Relaxed surfaces of SiCo3 (Fm-3m)

Miller indices refer to the conventional cell with roughly a = 5.5 Å. A slab's termination, or an adsorbate's site, needn't be the most stable one. Unless it was free, the lattice is the bulk crystal's, which may come from another functional.

A (110) slab (15 Co and 5 Si atoms, net moment 20.4 μB), relaxed in RPBE:
20
Lattice="3.9776 0 0 0 5.6252 0 0 0 21.9752" pbc="T T F"
Si 0 0 7.001
Co 0 2.813 6.979
Co 1.989 1.407 7.086
Co 1.989 4.218 7.086
Co 1.989 0 8.986
Co 0 1.413 9.013
Si 1.989 2.813 8.996
Co 0 4.213 9.013
Si 0 0 10.988
Co 1.989 1.409 10.988
Co 0 2.813 10.988
Co 1.989 4.216 10.988
Co 1.989 0 12.99
Co 0 1.413 12.962
Si 1.989 2.813 12.98
Co 0 4.213 12.962
Co 1.989 1.407 14.889
Co 1.989 4.218 14.889
Si 0 0 14.974
Co 0 2.813 14.996

A (110) slab with N added as an adsorbate (30 Co, 1 N and 10 Si atoms, net moment 38.1 μB), relaxed in RPBE with the first 24 atoms held:
41
Lattice="3.9776 5.6252 0 -3.9776 5.6252 0 0 0 21.9752" pbc="T T F"
Co 0 2.813 5.729
Co 0 8.438 5.729
Si 0 0 5.751
Co -1.989 4.218 5.836
Co 1.989 4.218 5.836
Si 0 5.625 5.751
Co -1.989 7.033 5.836
Co 1.989 7.033 5.836
Si -1.989 2.813 7.746
Si 1.989 2.813 7.746
Co -1.989 5.625 7.736
Co 1.989 5.625 7.736
Co 0 1.413 7.763
Co 0 4.213 7.763
Co 0 7.038 7.763
Co 0 9.838 7.763
Si 0 0 9.738
Co 0 2.813 9.738
Co -1.989 4.216 9.738
Co 1.989 4.216 9.738
Si 0 5.625 9.738
Co -1.989 7.034 9.738
Co 1.989 7.034 9.738
Co 0 8.438 9.738
Co 0.044 1.437 11.746
Si -1.989 2.813 11.703
Si 1.989 2.812 11.72
Co 0.044 4.188 11.747
Co -1.989 5.569 11.707
Co 1.989 5.682 11.707
Co -0.044 7.062 11.746
Co -0.044 9.813 11.747
Co -1.989 4.13 13.606
Co 1.989 7.12 13.606
Si 0 0 13.709
Co 1.989 4.451 13.74
Si 0 5.625 13.709
Co -1.989 6.8 13.741
Co 0.126 2.812 13.859
Co -0.126 8.438 13.859
N 1.989 2.813 14.453

A (110) slab with N added as an adsorbate (30 Co, 1 N and 10 Si atoms, net moment 37.1 μB), relaxed in RPBE with the first 24 atoms held:
41
Lattice="3.9776 5.6252 0 -3.9776 5.6252 0 0 0 21.9752" pbc="T T F"
Co 0 2.813 5.729
Co 0 8.438 5.729
Si 0 0 5.751
Co -1.989 4.218 5.836
Co 1.989 4.218 5.836
Si 0 5.625 5.751
Co -1.989 7.033 5.836
Co 1.989 7.033 5.836
Si -1.989 2.813 7.746
Si 1.989 2.813 7.746
Co -1.989 5.625 7.736
Co 1.989 5.625 7.736
Co 0 1.413 7.763
Co 0 4.213 7.763
Co 0 7.038 7.763
Co 0 9.838 7.763
Si 0 0 9.738
Co 0 2.813 9.738
Co -1.989 4.216 9.738
Co 1.989 4.216 9.738
Si 0 5.625 9.738
Co -1.989 7.034 9.738
Co 1.989 7.034 9.738
Co 0 8.438 9.738
Co 0.013 1.423 11.662
Co 0.013 4.202 11.662
Co -0.015 7.037 11.743
Si -1.986 8.438 11.681
Si 1.984 8.438 11.716
Co -0.015 9.838 11.743
Co -1.997 5.639 11.792
Co 1.981 5.612 11.792
Co -1.572 4.123 13.613
Co 2.405 7.127 13.613
Co 0.687 2.813 13.685
Si 0.447 5.516 13.711
Si -3.531 5.735 13.711
Co 0.339 8.438 13.774
Co 2.509 4.526 13.926
Co -1.468 6.724 13.926
N -1.516 8.438 14.41

A (110) slab with O added as an adsorbate (30 Co, 1 O and 10 Si atoms, net moment 40.5 μB), relaxed in RPBE with the first 24 atoms held:
41
Lattice="3.9776 5.6252 0 -3.9776 5.6252 0 0 0 21.9752" pbc="T T F"
Co 0 2.813 5.729
Co 0 8.438 5.729
Si 0 0 5.751
Co -1.989 4.218 5.836
Co 1.989 4.218 5.836
Si 0 5.625 5.751
Co -1.989 7.033 5.836
Co 1.989 7.033 5.836
Si -1.989 2.813 7.746
Si 1.989 2.813 7.746
Co -1.989 5.625 7.736
Co 1.989 5.625 7.736
Co 0 1.413 7.763
Co 0 4.213 7.763
Co 0 7.038 7.763
Co 0 9.838 7.763
Si 0 0 9.738
Co 0 2.813 9.738
Co -1.989 4.216 9.738
Co 1.989 4.216 9.738
Si 0 5.625 9.738
Co -1.989 7.034 9.738
Co 1.989 7.034 9.738
Co 0 8.438 9.738
Co -0.003 1.409 11.702
Co 0.015 4.202 11.725
Co -1.989 5.613 11.721
Co 1.994 5.609 11.742
Co -0.001 7.062 11.724
Si -1.982 8.441 11.737
Si 1.977 8.448 11.701
Co -0.005 9.851 11.743
Co -1.903 4.199 13.61
Co -1.977 6.995 13.629
Co 1.972 7.058 13.589
Co 0.009 2.746 13.742
Co 1.902 4.201 13.682
Si 0.002 5.659 13.705
Si 0.026 0.081 13.785
Co -0.004 8.399 13.853
O -0.45 10.038 14.831

A (110) slab with O added as an adsorbate (30 Co, 1 O and 10 Si atoms, net moment 40.9 μB), relaxed in RPBE with the first 24 atoms held:
41
Lattice="3.9776 5.6252 0 -3.9776 5.6252 0 0 0 21.9752" pbc="T T F"
Co 0 2.813 5.729
Co 0 8.438 5.729
Si 0 0 5.751
Co -1.989 4.218 5.836
Co 1.989 4.218 5.836
Si 0 5.625 5.751
Co -1.989 7.033 5.836
Co 1.989 7.033 5.836
Si -1.989 2.813 7.746
Si 1.989 2.813 7.746
Co -1.989 5.625 7.736
Co 1.989 5.625 7.736
Co 0 1.413 7.763
Co 0 4.213 7.763
Co 0 7.038 7.763
Co 0 9.838 7.763
Si 0 0 9.738
Co 0 2.813 9.738
Co -1.989 4.216 9.738
Co 1.989 4.216 9.738
Si 0 5.625 9.738
Co -1.989 7.034 9.738
Co 1.989 7.034 9.738
Co 0 8.438 9.738
Co 0 1.429 11.725
Si -1.978 2.828 11.722
Si 1.978 2.828 11.722
Co 0 4.23 11.728
Co -1.988 5.605 11.734
Co 1.988 5.605 11.734
Co 0 7.042 11.696
Co 0 9.826 11.737
Co -1.992 7.03 13.6
Co 1.992 7.03 13.6
Si 0 0.02 13.726
Co -2.023 4.209 13.671
Co 2.023 4.209 13.671
Co 0 2.714 13.838
Si 0 5.786 13.788
Co 0 8.415 13.754
O 0 4.396 14.801

A (110) slab with O added as an adsorbate (30 Co, 1 O and 10 Si atoms, net moment 40.4 μB), relaxed in RPBE with the first 24 atoms held:
41
Lattice="3.9776 5.6252 0 -3.9776 5.6252 0 0 0 21.9752" pbc="T T F"
Co 0 2.813 5.729
Co 0 8.438 5.729
Si 0 0 5.751
Co -1.989 4.218 5.836
Co 1.989 4.218 5.836
Si 0 5.625 5.751
Co -1.989 7.033 5.836
Co 1.989 7.033 5.836
Si -1.989 2.813 7.746
Si 1.989 2.813 7.746
Co -1.989 5.625 7.736
Co 1.989 5.625 7.736
Co 0 1.413 7.763
Co 0 4.213 7.763
Co 0 7.038 7.763
Co 0 9.838 7.763
Si 0 0 9.738
Co 0 2.813 9.738
Co -1.989 4.216 9.738
Co 1.989 4.216 9.738
Si 0 5.625 9.738
Co -1.989 7.034 9.738
Co 1.989 7.034 9.738
Co 0 8.438 9.738
Co -0.015 1.431 11.737
Si -1.988 2.813 11.693
Si 1.983 2.813 11.735
Co -0.015 4.194 11.737
Co -1.984 5.626 11.729
Co 1.994 5.624 11.729
Co 0.022 7.057 11.714
Co 0.022 9.819 11.714
Co 1.998 4.255 13.625
Co -1.98 6.995 13.625
Co -1.985 4.165 13.678
Si -3.951 5.588 13.675
Si 0.027 5.663 13.675
Co 1.992 7.086 13.678
Co -0.086 8.438 13.782
Co 0.075 2.813 13.87
O -1.483 2.813 14.91

A (110) slab (30 Co and 10 Si atoms, net moment 41.1 μB), relaxed in RPBE with the first 24 atoms held:
40
Lattice="3.9776 5.6252 0 -3.9776 5.6252 0 0 0 21.9752" pbc="T T F"
Co 0 2.813 5.729
Co 0 8.438 5.729
Si 0 0 5.751
Co -1.989 4.218 5.836
Co 1.989 4.218 5.836
Si 0 5.625 5.751
Co -1.989 7.033 5.836
Co 1.989 7.033 5.836
Si -1.989 2.813 7.746
Si 1.989 2.813 7.746
Co -1.989 5.625 7.736
Co 1.989 5.625 7.736
Co 0 1.413 7.763
Co 0 4.213 7.763
Co 0 7.038 7.763
Co 0 9.838 7.763
Si 0 0 9.738
Co 0 2.813 9.738
Co -1.989 4.216 9.738
Co 1.989 4.216 9.738
Si 0 5.625 9.738
Co -1.989 7.034 9.738
Co 1.989 7.034 9.738
Co 0 8.438 9.738
Co 0 1.412 11.714
Si -1.989 2.812 11.732
Si 1.989 2.812 11.732
Co 0 4.212 11.714
Co -1.989 5.625 11.74
Co 1.988 5.626 11.74
Co 0 7.038 11.714
Co 0 9.838 11.714
Co -1.989 4.217 13.641
Co 1.989 4.217 13.641
Co -1.989 7.032 13.642
Co 1.989 7.032 13.642
Si 0 0 13.726
Co 0 2.813 13.747
Si 0 5.625 13.726
Co 0 8.438 13.747
